Relaxed crystal structures

CuAlCrO4 (C2/c), relaxed in r2SCAN+U:
{"group": "C2/c", "cell": {"a": 7.747, "b": 8.418, "c": 5.774, "beta": 133.46}, "sites": [["Cr", "4a", 0, 0, 0], ["Al", "4d", 0.25, 0.25, 0.5], ["Cu", "4e", 0, 0.6246, 0.25], ["O", "8f", 0.9834, 0.2357, 0.4562], ["O", "8f", 0.7375, 0.5226, 0.4707]]}

LiCuMgCrO4 (P2/m), relaxed in r2SCAN+U:
{"group": "P2/m", "cell": {"a": 5.721, "b": 2.89, "c": 5.375, "beta": 123.81}, "sites": [["Cu", "1a", 0, 0, 0], ["Mg", "1d", 0.5, 0, 0], ["Cr", "1f", 0, 0.5, 0.5], ["Li", "1h", 0.5, 0.5, 0.5], ["O", "2n", 0.785, 0.5, 0.0457], ["O", "2m", 0.2598, 0, 0.5416]]}

LiCuZnCrO4 (P2/m), relaxed in r2SCAN+U:
{"group": "P2/m", "cell": {"a": 5.816, "b": 2.906, "c": 5.389, "beta": 124.15}, "sites": [["Cu", "1a", 0, 0, 0], ["Zn", "1d", 0.5, 0, 0], ["Cr", "1f", 0, 0.5, 0.5], ["Li", "1h", 0.5, 0.5, 0.5], ["O", "2n", 0.7954, 0.5, 0.0488], ["O", "2m", 0.2589, 0, 0.5456]]}

Cu5Cr2TiO8 (C2/m), relaxed in r2SCAN+U:
{"group": "C2/m", "cell": {"a": 11.696, "b": 2.971, "c": 10.71, "beta": 102.65}, "sites": [["Cu", "2a", 0, 0, 0], ["Ti", "2c", 0, 0, 0.5], ["Cr", "4i", 0.4784, 0, 0.2481], ["Cu", "4i", 0.7265, 0, 0.1533], ["Cu", "4i", 0.2381, 0, 0.3679], ["O", "4i", 0.5657, 0, 0.116], ["O", "4i", 0.0756, 0, 0.3553], ["O", "4i", 0.5959, 0, 0.5903], ["O", "4i", 0.1156, 0, 0.8308]]}

LiCuMgCrO4 (P2/m), relaxed in r2SCAN+U:
{"group": "P2/m", "cell": {"a": 5.811, "b": 2.887, "c": 5.178, "beta": 124.68}, "sites": [["Cu", "1a", 0, 0, 0], ["Li", "1d", 0.5, 0, 0], ["Cr", "1f", 0, 0.5, 0.5], ["Mg", "1h", 0.5, 0.5, 0.5], ["O", "2n", 0.7767, 0.5, 0.0221], ["O", "2m", 0.2598, 0, 0.5331]]}

Li3Cu2Mg2Cr3O10 (C2/m), relaxed in r2SCAN+U:
{"group": "C2/m", "cell": {"a": 21.777, "b": 2.906, "c": 5.787, "beta": 98.42}, "sites": [["Cr", "2a", 0, 0, 0], ["Li", "2c", 0, 0, 0.5], ["Cu", "4i", 0.6015, 0, 0.7953], ["Mg", "4i", 0.6029, 0, 0.2961], ["Cr", "4i", 0.2042, 0, 0.6083], ["Li", "4i", 0.2048, 0, 0.0809], ["O", "4i", 0.4923, 0, 0.7602], ["O", "4i", 0.0943, 0, 0.0336], ["O", "4i", 0.1101, 0, 0.5561], ["O", "4i", 0.7053, 0, 0.8334], ["O", "4i", 0.7014, 0, 0.3633]]}

LiCuMgCrO4 (P2/m), relaxed in r2SCAN+U:
{"group": "P2/m", "cell": {"a": 11.558, "b": 2.887, "c": 5.276, "beta": 124.38}, "sites": [["Mg", "1a", 0, 0, 0], ["Li", "1f", 0, 0.5, 0.5], ["Li", "1d", 0.5, 0, 0], ["Mg", "1h", 0.5, 0.5, 0.5], ["Cu", "2m", 0.2461, 0, -0.0048], ["Cr", "2n", 0.253, 0.5, 0.5156], ["O", "2n", 0.1387, 0.5, 0.0446], ["O", "2n", 0.3584, 0.5, 0.9784], ["O", "2m", 0.3823, 0, 0.5382], ["O", "2m", 0.1242, 0, 0.4695]]}

LiCuMgCrO4 (Cm), relaxed in r2SCAN+U:
{"group": "Cm", "cell": {"a": 9.673, "b": 2.898, "c": 5.22, "beta": 98.51}, "sites": [["Cu", "2a", 0, 0, 0], ["Mg", "2a", 0.2484, 0, 0.7491], ["Li", "2a", 0.7437, 0, 0.2536], ["Cr", "2a", 0.492, 0, 0.4868], ["O", "2a", 0.6119, 0, 0.85], ["O", "2a", 0.3813, 0, 0.1204], ["O", "2a", 0.8672, 0, 0.5959], ["O", "2a", 0.1155, 0, 0.4006]]}

Li2Cu2MgZnCr2O8 (P2/m), relaxed in r2SCAN+U:
{"group": "P2/m", "cell": {"a": 11.498, "b": 2.89, "c": 5.343, "beta": 124.07}, "sites": [["Mg", "1a", 0, 0, 0], ["Li", "1f", 0, 0.5, 0.5], ["Li", "1d", 0.5, 0, 0], ["Zn", "1h", 0.5, 0.5, 0.5], ["Cu", "2m", 0.2467, 0, -0.0064], ["Cr", "2n", 0.2506, 0.5, 0.5103], ["O", "2n", 0.1402, 0.5, 0.0475], ["O", "2n", 0.3536, 0.5, 0.96], ["O", "2m", 0.3831, 0, 0.5393], ["O", "2m", 0.1224, 0, 0.4635]]}

LiCuMgCrO4 (P2/m), relaxed in r2SCAN+U:
{"group": "P2/m", "cell": {"a": 17.272, "b": 2.895, "c": 5.303, "beta": 124.21}, "sites": [["Li", "1a", 0, 0, 0], ["Mg", "1f", 0, 0.5, 0.5], ["Cu", "2m", 0.1691, 0, 0.0014], ["Cr", "2n", 0.1646, 0.5, 0.4809], ["Mg", "2m", 0.3324, 0, -0.0067], ["Li", "2n", 0.3338, 0.5, 0.494], ["Cu", "1d", 0.5, 0, 0], ["Cr", "1h", 0.5, 0.5, 0.5], ["O", "2n", 0.2402, 0.5, 0.9478], ["O", "2n", 0.095, 0.5, 0.0222], ["O", "2m", 0.0781, 0, 0.4594], ["O", "2m", 0.2502, 0, 0.5269], ["O", "2n", 0.4268, 0.5, 0.0372], ["O", "2m", 0.4142, 0, 0.4596]]}
